Relaxed structures from a DFT study of one Nb atom on free-standing graphene with a divacancy whose 4 rim atoms are replaced by O

They can include metastable forms and reference structures, such as a clean host or a free molecule. Learned potentials proposed many of the starting structures, and made any amorphous part.

A slab (C66NbO4, net moment 2 μB), relaxed in r2SCAN+rVV10:
71
Lattice="14.7285 0 0 -7.3642 12.7552 0 0 0 14" pbc="T T F"
C 3.078 3.919 6.126
C 1.853 4.626 6.126
C 4.311 4.618 6.13
C 1.842 6.043 6.13
C 4.302 6.027 6.123
C 6.754 6.016 6.149
C 3.067 6.74 6.123
C 5.528 6.725 6.131
C 5.517 8.143 6.13
C 3.059 8.15 6.131
C 6.735 8.847 6.144
C 1.831 8.858 6.149
C 4.292 8.85 6.13
C 4.293 10.257 6.144
C 9.219 0.348 6.193
C 11.673 0.303 6.191
C 4.271 0.375 6.221
C 6.747 0.359 6.197
C 11.747 1.717 6.217
C 1.859 1.829 6.175
C 4.309 1.796 6.191
C 6.768 1.773 6.192
C 9.241 1.76 6.199
C 10.485 2.45 6.209
C 0.654 2.525 6.175
C 3.084 2.511 6.155
C 5.532 2.485 6.179
C 8.001 2.476 6.191
C 12.928 2.495 6.242
C -1.812 3.888 6.221
C 0.631 3.928 6.156
C 5.537 3.904 6.153
C 7.999 3.888 6.182
C 10.463 3.874 6.206
C -0.601 4.63 6.191
C 6.764 4.602 6.16
C 9.224 4.592 6.19
C 11.676 4.598 6.207
C -3.063 6.023 6.197
C -0.616 6.034 6.179
C 9.216 6.011 6.183
C -1.849 6.749 6.192
C 0.612 6.748 6.153
C 7.981 6.729 6.164
C 10.431 6.733 6.191
C 7.964 8.133 6.162
C -4.309 8.159 6.193
C -1.857 8.168 6.191
C 0.602 8.159 6.16
C -3.098 8.884 6.199
C -0.633 8.872 6.182
C 9.181 8.868 6.185
C -5.576 10.262 6.191
C -3.122 10.306 6.21
C -0.637 10.285 6.19
C 1.835 10.277 6.164
C 6.727 10.258 6.151
C -4.388 11.032 6.217
C -1.878 10.999 6.206
C 0.597 10.988 6.183
C 3.06 10.965 6.162
C 5.518 10.956 6.151
O 7.926 10.951 6.176
O 5.519 12.341 6.175
C -4.305 12.444 6.242
C -1.857 12.412 6.207
C 0.614 12.4 6.191
C 3.088 12.386 6.185
O 1.831 0.432 6.298
O -0.542 1.802 6.297
Nb 0.209 0.363 7.878

A slab (C66NbO4, net moment 1 μB), relaxed in r2SCAN+rVV10:
71
Lattice="14.7285 0 0 -7.3642 12.7552 0 0 0 14" pbc="T T F"
O -0.108 1.837 6.006
C 0.815 2.548 6.642
O 1.987 0.441 6.858
C 1.963 1.836 7.071
C 0.651 3.915 7.125
C -4.272 12.464 7.298
C 3.131 2.524 7.423
C -0.609 4.568 7.368
C 1.852 4.625 7.375
C -4.377 11.051 7.45
C 4.297 0.382 7.489
C 4.33 1.808 7.532
C 3.091 3.932 7.473
C -0.622 5.999 7.461
C 1.836 6.037 7.525
C -1.851 6.726 7.548
C 0.6 6.731 7.501
C -3.121 10.31 7.536
C -1.822 3.837 7.647
C 4.306 4.635 7.628
C -3.073 6.013 7.604
C 3.057 6.745 7.642
C 10.425 6.742 7.638
C 0.591 8.147 7.594
C -4.315 8.17 7.595
C -1.862 8.154 7.568
C -3.099 8.884 7.567
C -0.639 8.861 7.595
C 9.178 8.896 7.625
C -5.574 10.295 7.563
C -0.645 10.28 7.646
C -1.878 10.998 7.596
C -1.855 12.413 7.63
C 6.733 0.365 7.735
C 6.753 1.787 7.749
C 5.537 2.506 7.671
C 5.531 3.925 7.697
C 11.675 4.584 7.682
C 4.294 6.047 7.672
C 6.745 6.046 7.744
C 9.202 6.036 7.714
C 5.519 6.753 7.727
C 7.971 6.758 7.725
C 3.047 8.159 7.707
C 5.508 8.174 7.746
C 7.955 8.17 7.698
C 1.816 8.856 7.69
C 6.729 8.885 7.731
C 0.58 10.986 7.74
O 7.93 10.997 7.691
C 7.971 2.495 7.81
C 7.979 3.913 7.793
C 10.438 3.893 7.798
C 6.754 4.629 7.756
C 9.21 4.617 7.778
C 4.278 8.87 7.766
C 1.815 10.273 7.771
C 4.274 10.282 7.84
C 6.724 10.305 7.754
C 0.588 12.404 7.792
C 9.174 0.361 7.869
Nb -0.232 1.045 7.869
C 9.194 1.775 7.865
C 12.917 2.434 7.938
C 10.422 2.472 7.879
C 3.035 10.971 7.858
C 5.506 10.983 7.857
C 3.034 12.393 7.913
C 11.574 0.351 7.972
C 11.66 1.756 7.954
O 5.463 12.395 7.994

A slab (C66NbO4, net moment 2 μB), relaxed in r2SCAN+rVV10:
71
Lattice="14.7285 0 0 -7.3642 12.7552 0 0 0 14" pbc="T T F"
O -0.568 1.821 6.171
C 0.632 2.516 6.214
C 12.93 2.507 6.236
C -1.82 3.897 6.212
C 0.626 3.923 6.182
C 3.07 3.911 6.247
C -0.604 4.632 6.178
C 1.847 4.621 6.205
C 4.304 4.61 6.247
C 11.67 4.603 6.234
C -3.067 6.025 6.225
C -0.617 6.035 6.199
C 1.838 6.039 6.207
C 4.297 6.02 6.218
C 6.751 6.008 6.213
C 9.213 6.007 6.221
C -1.852 6.749 6.222
C 0.611 6.748 6.213
C 3.064 6.736 6.218
C 5.523 6.716 6.207
C 7.979 6.72 6.199
C 10.428 6.731 6.225
C 3.057 8.146 6.247
C 5.514 8.134 6.206
C 7.966 8.123 6.179
C -4.309 8.153 6.235
C 4.291 8.844 6.248
C 6.736 8.832 6.183
C 9.181 8.859 6.214
C -5.569 10.249 6.237
C 6.73 10.239 6.218
O 7.929 10.935 6.174
C 11.752 1.729 6.313
C 1.835 1.827 6.332
C 6.763 1.77 6.345
C 9.241 1.759 6.33
C 3.068 2.505 6.323
C 5.524 2.48 6.341
C 7.998 2.472 6.318
C 10.484 2.453 6.301
C 5.53 3.898 6.283
C 7.995 3.884 6.276
C 10.46 3.875 6.261
C 6.759 4.596 6.255
C 9.22 4.589 6.251
C -1.859 8.167 6.252
C 0.602 8.16 6.256
C -3.099 8.881 6.262
C -0.634 8.871 6.277
C 1.831 8.857 6.283
C -3.123 10.303 6.302
C -0.636 10.284 6.319
C 1.838 10.276 6.342
C 4.294 10.251 6.324
C 5.527 10.929 6.335
C -4.39 11.027 6.314
C -1.88 10.996 6.33
C 0.598 10.986 6.345
C 9.223 0.347 6.356
C 11.675 0.32 6.399
C 4.263 0.37 6.392
C 6.745 0.357 6.354
C 4.296 1.792 6.38
C 3.065 10.964 6.38
C -4.314 12.436 6.399
C -1.861 12.409 6.357
C 0.617 12.399 6.354
C 3.098 12.386 6.392
O 1.825 0.432 6.565
O 5.536 12.323 6.566
Nb 14.725 0.001 7.829

A slab (C66NbO4, net moment 3 μB), relaxed in r2SCAN+rVV10:
71
Lattice="14.7285 0 0 -7.3642 12.7552 0 0 0 14" pbc="T T F"
O 12.436 0.038 5.908
C 11.774 0.369 7.131
Nb 6.524 12.464 7.098
C 9.263 0.339 7.445
O 1.789 0.397 7.441
C 9.239 1.766 7.434
C 11.715 1.812 7.362
C 10.464 2.491 7.445
C 3.138 12.389 7.413
C 6.756 0.348 7.51
C 4.257 0.355 7.52
O -0.617 1.83 7.464
C 1.819 1.789 7.498
C 4.287 1.776 7.501
C 6.761 1.76 7.495
C 0.63 2.51 7.504
C 3.055 2.482 7.52
C 5.52 2.464 7.511
C 8.002 2.46 7.487
C 12.871 2.556 7.462
C -1.826 3.941 7.536
C 0.615 3.919 7.547
C 10.451 3.899 7.532
C -1.856 12.403 7.539
C 0.641 12.399 7.511
C 3.058 3.893 7.559
C 5.522 3.881 7.56
C 7.993 3.877 7.552
C -0.603 4.644 7.569
C 1.841 4.613 7.575
C 4.297 4.589 7.588
C 6.757 4.577 7.598
C 9.215 4.592 7.581
C 11.665 4.626 7.559
C -3.064 6.042 7.609
C -0.608 6.049 7.603
C 1.84 6.032 7.614
C 10.432 6.735 7.65
C -1.844 6.759 7.617
C 0.621 6.753 7.619
C -1.849 8.174 7.626
C 0.619 8.168 7.629
C -3.088 8.882 7.644
C -0.617 8.877 7.613
C 1.852 8.866 7.648
C -3.114 10.302 7.622
C -0.621 10.286 7.581
C 1.865 10.285 7.603
C -1.868 10.993 7.574
C 0.626 10.987 7.556
C 3.113 10.99 7.585
C -4.328 12.428 7.556
C 4.293 5.999 7.651
C 6.753 5.985 7.686
C 9.217 5.998 7.656
C 3.069 6.726 7.651
C 5.521 6.688 7.711
C 7.989 6.688 7.726
C 3.069 8.137 7.684
C -4.3 8.151 7.677
C -4.388 11.021 7.655
C 5.519 8.098 7.788
C 7.989 8.081 7.814
C 4.303 8.836 7.763
C 9.191 8.845 7.765
C -5.556 10.235 7.787
C 4.326 10.245 7.764
C 6.762 8.754 7.853
C 6.739 10.133 7.939
C 5.584 10.883 7.911
O 7.936 10.878 8.092

A slab (C66NbO4, net moment 2 μB), relaxed in r2SCAN+rVV10:
71
Lattice="14.7285 0 0 -7.3642 12.7552 0 0 0 14" pbc="T T F"
O 6.427 12.394 5.72
Nb 6.54 12.55 7.404
C 11.768 0.375 7.817
O 1.767 0.412 7.934
C 9.25 0.353 7.939
C 3.162 12.419 7.888
C 4.24 0.363 7.971
C 6.743 0.355 7.971
O -0.637 1.835 8.046
C 1.801 1.802 8.01
C 4.271 1.783 8
C 6.745 1.765 8.004
C 9.225 1.767 7.982
C 11.697 1.782 7.954
C 0.613 2.519 8.044
C 3.037 2.49 8.034
C 5.5 2.469 8.031
C 7.978 2.468 8.023
C 10.447 2.488 8.011
C 12.851 2.57 8.033
C -0.636 8.884 8.03
C -3.133 10.308 8.022
C -0.634 10.294 7.989
C 1.857 10.294 7.988
C -4.408 11.027 8.038
C -1.886 11 7.985
C 0.61 10.995 7.964
C 3.1 10.985 7.957
C -4.347 12.436 7.982
C -1.872 12.41 7.972
C 0.63 12.408 7.954
C -1.847 3.939 8.077
C 0.594 3.927 8.084
C 3.039 3.897 8.09
C 5.504 3.884 8.097
C 7.975 3.878 8.088
C 10.434 3.899 8.071
C 1.82 4.618 8.103
C 4.276 4.592 8.121
C 6.736 4.581 8.13
C 9.196 4.593 8.104
C 11.642 4.632 8.084
C -0.622 4.653 8.096
C -3.083 6.046 8.096
C 1.818 6.038 8.117
C 9.201 6.001 8.141
C -0.629 6.054 8.094
C 3.046 6.728 8.144
C 10.411 6.738 8.117
C -1.864 6.766 8.084
C 0.6 6.761 8.095
C 3.048 8.14 8.125
C -4.321 8.157 8.106
C -1.867 8.181 8.056
C 0.6 8.175 8.061
C -3.11 8.888 8.057
C 1.834 8.871 8.058
C -5.58 10.241 8.128
C 4.308 10.243 8.081
C 5.566 10.877 8.119
C 4.27 6 8.165
C 6.732 5.987 8.193
C 5.498 6.687 8.208
C 7.969 6.692 8.196
C 5.493 8.096 8.236
C 7.97 8.083 8.236
C 4.282 8.832 8.165
C 9.167 8.848 8.158
C 6.736 8.753 8.28
C 6.698 10.123 8.252
O 7.892 10.891 8.259

A slab (C66NbO4, net moment 2 μB), relaxed in r2SCAN+rVV10:
71
Lattice="14.7285 0 0 -7.3642 12.7552 0 0 0 14" pbc="T T F"
O 14.495 0.234 5.541
C 11.564 0.437 6.811
C 11.492 1.833 6.83
C 12.76 2.43 6.861
C 10.299 2.529 7.009
C 3.045 12.427 7.015
C 9.156 0.36 7.08
Nb 13.72 0.374 7.055
C 9.119 1.782 7.077
C 10.362 3.921 7.125
C 7.908 2.488 7.188
C -1.885 3.815 7.166
C 7.924 3.907 7.235
C 9.147 4.626 7.223
C 11.62 4.581 7.187
C 3.072 11 7.197
C 0.578 12.395 7.202
C 6.712 0.347 7.272
C 6.706 1.767 7.263
C 5.495 2.484 7.347
C 6.704 4.615 7.315
C -3.102 5.998 7.308
C 9.166 6.03 7.319
C 10.4 6.726 7.348
C -0.64 10.261 7.346
C 1.842 10.28 7.27
C 4.335 10.315 7.332
C 0.589 10.977 7.262
C 4.299 1.776 7.444
C 5.487 3.905 7.355
C -0.652 4.522 7.438
C 4.266 4.611 7.42
C -0.644 5.958 7.425
C 4.263 6.024 7.412
C 6.708 6.028 7.366
C -1.871 6.699 7.366
C 3.033 6.728 7.421
C 5.486 6.732 7.401
C 7.94 6.732 7.378
C -4.322 8.145 7.419
C -1.868 8.129 7.391
C 0.592 8.127 7.4
C 5.49 8.149 7.422
C 7.947 8.129 7.447
C 3.047 8.154 7.387
C -0.641 8.84 7.383
C -3.103 8.857 7.421
C 1.82 8.852 7.361
C 4.281 8.883 7.389
C -1.882 10.972 7.392
C 5.594 11.013 7.409
C -1.869 12.385 7.372
C 4.278 0.353 7.47
C 3.093 2.488 7.536
C 3.049 3.898 7.503
C 1.806 4.569 7.538
C 1.808 5.998 7.46
C 0.581 6.7 7.45
C 6.726 8.826 7.463
C 9.172 8.853 7.47
C 6.717 10.223 7.497
C -5.584 10.253 7.543
C -3.122 10.28 7.456
C -4.378 11.012 7.545
O 7.944 10.901 7.603
C -4.304 12.435 7.599
C 1.929 1.777 7.749
C 0.59 3.817 7.654
O 1.924 0.399 7.804
C 0.703 2.406 7.962
O -0.241 1.612 8.459

A slab (C66NbO4, net moment 2 μB), relaxed in r2SCAN+rVV10:
71
Lattice="14.7285 0 0 -7.3642 12.7552 0 0 0 14" pbc="T T F"
C 11.678 0.311 6.137
C 6.753 0.366 6.131
C 9.223 0.357 6.13
C 11.752 1.728 6.139
O -0.559 1.819 6.134
C 6.77 1.78 6.143
C 9.244 1.767 6.139
C 0.627 2.514 6.122
C 5.532 2.49 6.149
C 8.003 2.482 6.144
C 10.49 2.457 6.14
C 12.942 2.501 6.132
C -1.815 3.894 6.121
C 0.63 3.924 6.105
C 3.077 3.917 6.125
C 5.537 3.909 6.143
C 7.999 3.895 6.148
C 10.464 3.881 6.138
C -0.599 4.633 6.106
C 1.851 4.625 6.107
C 4.31 4.619 6.128
C 6.765 4.608 6.146
C 9.224 4.598 6.145
C 11.675 4.605 6.126
C -3.062 6.029 6.12
C -0.613 6.037 6.1
C 1.843 6.043 6.1
C 4.303 6.029 6.12
C 6.756 6.02 6.146
C 9.217 6.017 6.145
C 3.068 6.742 6.107
C 5.528 6.728 6.133
C 10.432 6.738 6.131
C -1.847 6.752 6.107
C 0.615 6.75 6.096
C 5.519 8.147 6.134
C -4.305 8.162 6.131
C -1.853 8.171 6.106
C 0.607 8.163 6.096
C 3.061 8.152 6.105
C -3.092 8.887 6.116
C -0.629 8.877 6.1
C 1.834 8.863 6.1
C 4.294 8.854 6.116
C -3.11 10.309 6.118
C -0.63 10.29 6.107
C 1.838 10.282 6.107
C 4.29 10.262 6.116
C -4.371 11.037 6.135
C -1.869 11.005 6.116
C 0.602 10.994 6.111
C 3.061 10.972 6.115
C 5.51 10.97 6.134
O 5.518 12.344 6.142
C -1.848 12.418 6.129
C 0.621 12.408 6.122
C 3.093 12.395 6.128
O 1.84 0.42 6.231
C 4.283 0.381 6.151
C 1.841 1.829 6.16
C 4.307 1.801 6.158
C 3.075 2.51 6.15
C 7.982 6.734 6.154
C 7.967 8.139 6.166
C 6.737 8.852 6.161
C 9.185 8.87 6.156
C -5.55 10.26 6.16
C 6.71 10.261 6.172
O 7.93 10.966 6.24
C -4.288 12.447 6.155
Nb -6.755 12.42 7.904

A slab (C66NbO4, net moment 3 μB), relaxed in r2SCAN+rVV10:
71
Lattice="14.7285 0 0 -7.3642 12.7552 0 0 0 14" pbc="T T F"
O 6.216 12.367 5.554
Nb 6.353 12.584 7.24
C 11.709 0.395 7.865
C 3.133 12.425 7.987
O 1.815 0.4 8.133
C 9.233 0.357 8.09
O -0.63 1.825 8.118
C 11.679 1.79 8.071
C 1.864 10.291 8.14
C 0.615 10.991 8.126
C 3.106 10.984 8.071
C 0.624 12.408 8.118
C 4.255 0.36 8.164
C 6.742 0.353 8.152
C 1.813 1.785 8.194
C 4.274 1.782 8.207
C 6.743 1.767 8.198
C 9.217 1.772 8.151
C 0.613 2.497 8.196
C 3.043 2.486 8.237
C 5.503 2.472 8.239
C 7.974 2.472 8.215
C 10.438 2.496 8.178
C 12.861 2.556 8.159
C -1.843 3.925 8.242
C -1.856 8.172 8.246
C 0.61 8.169 8.246
C -3.097 8.882 8.247
C -0.624 8.876 8.213
C 1.843 8.868 8.234
C 4.324 10.248 8.2
C -3.121 10.303 8.205
C -0.624 10.289 8.165
C 5.59 10.878 8.175
C -4.391 11.022 8.206
C -1.875 10.995 8.167
C -4.334 12.44 8.165
C -1.865 12.404 8.155
C 0.602 3.911 8.252
C 3.046 3.896 8.293
C 5.507 3.886 8.312
C 7.972 3.885 8.295
C 10.431 3.904 8.262
C -0.612 4.638 8.266
C 1.828 4.611 8.295
C 4.28 4.592 8.334
C 6.738 4.585 8.346
C 9.197 4.599 8.311
C 11.646 4.625 8.272
C -3.077 6.038 8.295
C -0.619 6.044 8.279
C 1.826 6.031 8.314
C 3.055 6.727 8.347
C 10.421 6.737 8.322
C -1.853 6.757 8.276
C 0.608 6.752 8.285
C 3.058 8.142 8.314
C -4.308 8.155 8.302
C 4.29 8.838 8.339
C 9.181 8.847 8.333
C 6.72 10.143 8.343
C -5.579 10.242 8.271
O 7.923 10.883 8.281
C 4.276 6.004 8.376
C 6.736 5.994 8.407
C 9.204 6.005 8.351
C 5.505 6.695 8.42
C 7.972 6.696 8.401
C 5.503 8.105 8.428
C 7.974 8.091 8.414
C 6.749 8.765 8.446

A slab (C66NbO4, net moment 3 μB), relaxed in r2SCAN+rVV10:
71
Lattice="14.7285 0 0 -7.3642 12.7552 0 0 0 14" pbc="T T F"
O 5.864 12.02 5.654
C 5.635 10.885 6.348
C 4.336 10.292 6.643
C 6.78 10.191 6.723
O 7.969 10.9 6.731
C 12.778 2.518 6.833
C 4.302 8.875 6.83
C 3.093 11.002 6.789
C 6.73 0.358 6.898
C 9.177 0.365 6.942
C 4.307 1.788 6.938
C 6.728 1.778 6.917
C 5.512 2.492 6.921
C 5.511 8.145 6.915
C 3.066 8.161 6.914
C 6.75 8.821 6.944
C 1.839 8.864 6.902
C -5.559 10.254 6.928
C -0.622 10.277 6.949
C 1.856 10.288 6.856
C 0.61 10.988 6.904
C -1.856 12.4 6.919
C 0.595 12.406 6.895
C 4.284 0.363 6.959
Nb 13.554 0.677 7.007
C 9.152 1.788 6.984
C 11.55 1.834 7.009
C 3.1 2.499 7.019
C 7.936 2.495 6.959
C 10.338 2.534 7.001
C -1.865 3.897 7.036
C 3.066 3.91 7.048
C 5.507 3.911 6.952
C 7.95 3.913 6.984
C 10.392 3.934 7.008
C 4.286 4.619 6.984
C 6.727 4.619 6.978
C 9.172 4.634 7.016
C 4.283 6.031 6.98
C 6.731 6.03 7.003
C 3.056 6.739 6.985
C 5.507 6.734 6.973
C 7.962 6.735 7.037
C 7.969 8.131 7.022
C -1.847 8.154 7.034
C 0.611 8.151 6.992
C -3.083 8.875 7.023
C -0.619 8.861 6.992
C 9.191 8.864 7.008
C -3.105 10.296 6.988
C -4.364 11.023 6.986
C -1.864 10.987 6.954
C -4.296 12.442 7.043
C 3.056 12.421 6.97
C 1.83 4.592 7.145
C 11.637 4.624 7.054
C -3.083 6.036 7.091
C -0.617 6.004 7.134
C 1.83 6.02 7.062
C 9.188 6.039 7.051
C -1.847 6.733 7.083
C 0.607 6.73 7.081
C 10.418 6.747 7.077
C -4.303 8.162 7.053
O 1.909 0.404 7.242
C 11.571 0.427 7.187
C -0.617 4.576 7.207
C 1.93 1.789 7.251
C 0.622 3.855 7.344
C 0.761 2.433 7.639
O -0.097 1.668 8.346
